Relaxed structures: R-3m RbHoS2(11-20) on P63/mmc MoTe2(0001)

2 cells of RbHoS2(11-20) on 10 of MoTe2(0001), with [1-100] along [11-20]; the film is strained by +3.4% and −0.6% in the plane and −0.2% along its normal. The learned potential PET-MAD placed the film on the substrate, for up to three pairs of terminations. DFT then relaxed up to 6 Å on each side of the interface, with the rest of the substrate held and the rest of the film rigid, and the same atoms of each slab alone.

The interface (18 Ho, 40 Mo, 18 Rb, 36 S and 80 Te atoms), relaxed in r2SCAN+rVV10:
192
Lattice="-7.0916 0 0 -1.7729 -15.3538 0 0 0 57.6" pbc="T T F"
Te -7.097 -14.33 6.544
Te -3.551 -14.33 6.544
Te -5.324 -11.259 6.544
Te -1.778 -11.259 6.544
Te -7.097 -8.189 6.544
Te -3.551 -8.189 6.544
Te -5.324 -5.118 6.544
Te -1.778 -5.118 6.544
Te -7.097 -2.047 6.544
Te -3.551 -2.047 6.544
Mo -5.326 -13.306 8.333
Mo -1.78 -13.306 8.333
Mo -7.099 -10.235 8.333
Mo -3.553 -10.235 8.333
Mo -5.326 -7.164 8.333
Mo -1.78 -7.164 8.333
Mo -7.099 -4.094 8.333
Mo -3.553 -4.094 8.333
Mo -5.326 -1.023 8.333
Mo -1.78 -1.023 8.333
Te -7.098 -14.33 10.127
Te -3.552 -14.33 10.127
Te -5.325 -11.26 10.127
Te -1.779 -11.26 10.127
Te -7.098 -8.189 10.127
Te -3.552 -8.189 10.127
Te -5.325 -5.118 10.127
Te -1.779 -5.118 10.127
Te -7.097 -2.047 10.127
Te -3.552 -2.047 10.127
Te -5.319 -13.307 13.605
Te -1.773 -13.307 13.605
Te -7.092 -10.236 13.605
Te -3.546 -10.236 13.605
Te -5.319 -7.165 13.605
Te -1.773 -7.165 13.605
Te -7.092 -4.094 13.605
Te -3.546 -4.094 13.605
Te -5.319 -1.024 13.605
Te -1.773 -1.024 13.605
Mo -7.092 -14.33 15.4
Mo -3.546 -14.33 15.4
Mo -5.319 -11.259 15.4
Mo -1.773 -11.259 15.4
Mo -7.092 -8.189 15.4
Mo -3.546 -8.189 15.4
Mo -5.319 -5.118 15.4
Mo -1.773 -5.118 15.4
Mo -7.092 -2.047 15.4
Mo -3.546 -2.047 15.4
Te -5.319 -13.307 17.196
Te -1.773 -13.307 17.196
Te -7.092 -10.236 17.196
Te -3.546 -10.236 17.196
Te -5.319 -7.165 17.196
Te -1.773 -7.165 17.196
Te -7.092 -4.094 17.196
Te -3.546 -4.094 17.196
Te -5.319 -1.024 17.196
Te -1.773 -1.024 17.196
Te -7.092 -14.33 20.725
Te -3.546 -14.33 20.725
Te -5.319 -11.259 20.725
Te -1.773 -11.259 20.725
Te -7.092 -8.189 20.725
Te -3.546 -8.189 20.725
Te -5.319 -5.118 20.725
Te -1.773 -5.118 20.725
Te -7.092 -2.047 20.725
Te -3.546 -2.047 20.725
Mo -5.319 -13.307 22.52
Mo -1.773 -13.307 22.52
Mo -7.092 -10.236 22.52
Mo -3.546 -10.236 22.52
Mo -5.319 -7.165 22.52
Mo -1.773 -7.165 22.52
Mo -7.092 -4.094 22.52
Mo -3.546 -4.094 22.52
Mo -5.319 -1.024 22.52
Mo -1.773 -1.024 22.52
Te -7.092 -14.33 24.315
Te -3.546 -14.33 24.315
Te -5.319 -11.259 24.315
Te -1.773 -11.259 24.315
Te -7.092 -8.189 24.315
Te -3.546 -8.189 24.315
Te -5.319 -5.118 24.315
Te -1.773 -5.118 24.315
Te -7.092 -2.047 24.315
Te -3.546 -2.047 24.315
Te -5.313 -13.309 27.803
Te -1.746 -13.312 27.801
Te -7.076 -10.245 27.804
Te -3.539 -10.23 27.823
Te -5.298 -7.169 27.807
Te -1.755 -7.178 27.819
Te -7.09 -4.091 27.816
Te -3.524 -4.116 27.801
Te -5.33 -1.02 27.806
Te -1.764 -1.033 27.789
Mo -7.072 -14.336 29.617
Mo -3.531 -14.337 29.571
Mo -5.314 -11.272 29.607
Mo -1.757 -11.27 29.594
Mo -7.063 -8.202 29.597
Mo -3.534 -8.177 29.625
Mo -5.312 -5.117 29.588
Mo -1.751 -5.139 29.619
Mo -7.096 -2.041 29.616
Mo -3.55 -2.049 29.566
Te -5.276 -13.325 31.391
Te -1.771 -13.325 31.391
Te -7.084 -10.245 31.401
Te -3.541 -10.24 31.377
Te -1.729 -7.193 31.411
Te -5.315 -7.138 31.407
Te -7.081 -4.097 31.398
Te -3.528 -4.091 31.365
Te -5.302 -1.031 31.403
Te -1.808 -1.017 31.374
Rb -2.118 -11.229 34.507
Rb -5.09 -3.407 34.531
S -6.748 -13.593 34.678
S -5.064 -8.69 34.651
S -2.38 -5.85 34.685
S -0.534 -1.018 34.687
Ho -7.263 -7.27 34.946
Ho -4.531 -14.981 34.955
Ho -3.703 -7.294 36.511
Ho -8.081 -14.975 36.55
Rb -5.842 -11.132 36.562
Rb -1.465 -3.45 36.583
S -3.347 -13.454 36.671
S -1.341 -8.805 36.662
S -6.052 -5.77 36.67
S -3.953 -1.138 36.68
S -4.858 -8.733 38.648
S -2.507 -5.853 38.647
Ho -4.55 -14.97 38.718
S -6.916 -13.522 38.655
Rb -2.34 -11.125 38.67
Ho -7.228 -7.29 38.711
Rb -4.995 -3.462 38.67
S -0.408 -1.062 38.658
Ho -8.104 -14.969 40.65
S -3.389 -13.504 40.65
Rb -5.888 -11.13 40.65
Ho -3.671 -7.292 40.65
S -6.048 -5.827 40.65
Rb -1.456 -3.453 40.65
S -1.294 -8.756 40.651
S -3.953 -1.079 40.651
Ho -4.558 -14.969 42.656
S -6.934 -13.504 42.657
Rb -2.342 -11.13 42.656
S -4.84 -8.756 42.657
Ho -7.217 -7.292 42.656
S -2.502 -5.827 42.657
Rb -5.002 -3.453 42.656
S -0.407 -1.079 42.657
Ho -8.104 -14.969 44.663
S -3.389 -13.504 44.663
Rb -5.888 -11.13 44.663
S -1.294 -8.756 44.664
Ho -3.671 -7.292 44.663
S -6.048 -5.827 44.663
Rb -1.456 -3.453 44.663
S -3.953 -1.079 44.664
Ho -4.559 -14.968 46.624
Ho -7.218 -7.291 46.624
S -6.923 -13.521 46.704
Rb -2.338 -11.131 46.657
S -4.852 -8.741 46.706
S -2.491 -5.844 46.704
Rb -4.997 -3.454 46.657
S -0.42 -1.064 46.706
S -3.337 -13.406 48.671
S -1.346 -8.856 48.675
S -5.996 -5.729 48.671
S -4.005 -1.179 48.675
Rb -5.891 -11.13 48.812
Rb -1.458 -3.453 48.812
Ho -8.104 -14.969 48.858
Ho -3.671 -7.292 48.858
Ho -4.559 -14.969 50.353
Ho -7.218 -7.292 50.353
S -6.733 -13.577 50.769
S -5.037 -8.68 50.773
S -2.301 -5.901 50.769
S -0.605 -1.003 50.773
Rb -2.345 -11.128 51.024
Rb -5.004 -3.451 51.024

The strained slab of R-3m RbHoS2(11-20) alone (18 Ho, 18 Rb and 36 S atoms), relaxed in r2SCAN+rVV10:
72
Lattice="-7.0916 0 0 -1.7729 -15.3538 0 0 0 30.24" pbc="T T F"
Rb -2.322 -11.13 6.77
Rb -5 -3.446 6.768
S -6.717 -13.599 7.058
S -5.028 -8.655 7.056
S -2.284 -5.921 7.057
S -0.596 -0.979 7.057
Ho -4.543 -14.967 7.488
Ho -7.203 -7.289 7.488
Ho -8.089 -14.966 8.948
Ho -3.657 -7.288 8.947
Rb -5.873 -11.127 8.991
Rb -1.442 -3.452 8.992
S -3.328 -13.417 9.144
S -1.326 -8.839 9.144
S -5.987 -5.74 9.145
S -3.986 -1.162 9.144
S -6.912 -13.53 11.095
Rb -2.324 -11.129 11.142
S -4.835 -8.726 11.095
S -2.48 -5.853 11.095
Rb -4.991 -3.449 11.142
S -0.403 -1.049 11.095
Ho -4.544 -14.966 11.186
Ho -7.203 -7.289 11.185
Ho -8.09 -14.967 13.116
S -3.375 -13.501 13.116
Rb -5.875 -11.127 13.116
S -1.28 -8.753 13.117
Ho -3.658 -7.29 13.116
S -6.034 -5.824 13.116
Rb -1.442 -3.45 13.116
S -3.94 -1.076 13.117
Ho -4.544 -14.967 15.123
S -6.921 -13.501 15.123
Rb -2.329 -11.127 15.123
S -4.826 -8.753 15.124
Ho -7.204 -7.29 15.123
S -2.489 -5.824 15.123
Rb -4.988 -3.45 15.123
S -0.394 -1.076 15.124
Ho -8.09 -14.967 17.129
S -3.375 -13.501 17.129
Rb -5.875 -11.127 17.129
S -1.28 -8.753 17.13
Ho -3.658 -7.29 17.129
S -6.034 -5.824 17.129
Rb -1.442 -3.45 17.129
S -3.94 -1.076 17.13
Ho -4.545 -14.965 19.09
Rb -2.325 -11.129 19.123
Ho -7.204 -7.288 19.09
Rb -4.984 -3.452 19.123
S -6.91 -13.518 19.17
S -4.838 -8.738 19.173
S -2.477 -5.841 19.17
S -0.406 -1.061 19.173
S -3.323 -13.403 21.137
S -1.332 -8.853 21.141
S -5.983 -5.726 21.137
S -3.991 -1.176 21.141
Ho -8.09 -14.966 21.324
Rb -5.877 -11.127 21.278
Ho -3.658 -7.289 21.324
Rb -1.445 -3.45 21.278
Ho -4.545 -14.966 22.819
Ho -7.204 -7.289 22.819
S -6.72 -13.575 23.235
S -5.024 -8.677 23.239
S -2.288 -5.898 23.235
S -0.591 -1 23.239
Rb -2.331 -11.125 23.49
Rb -4.99 -3.449 23.49
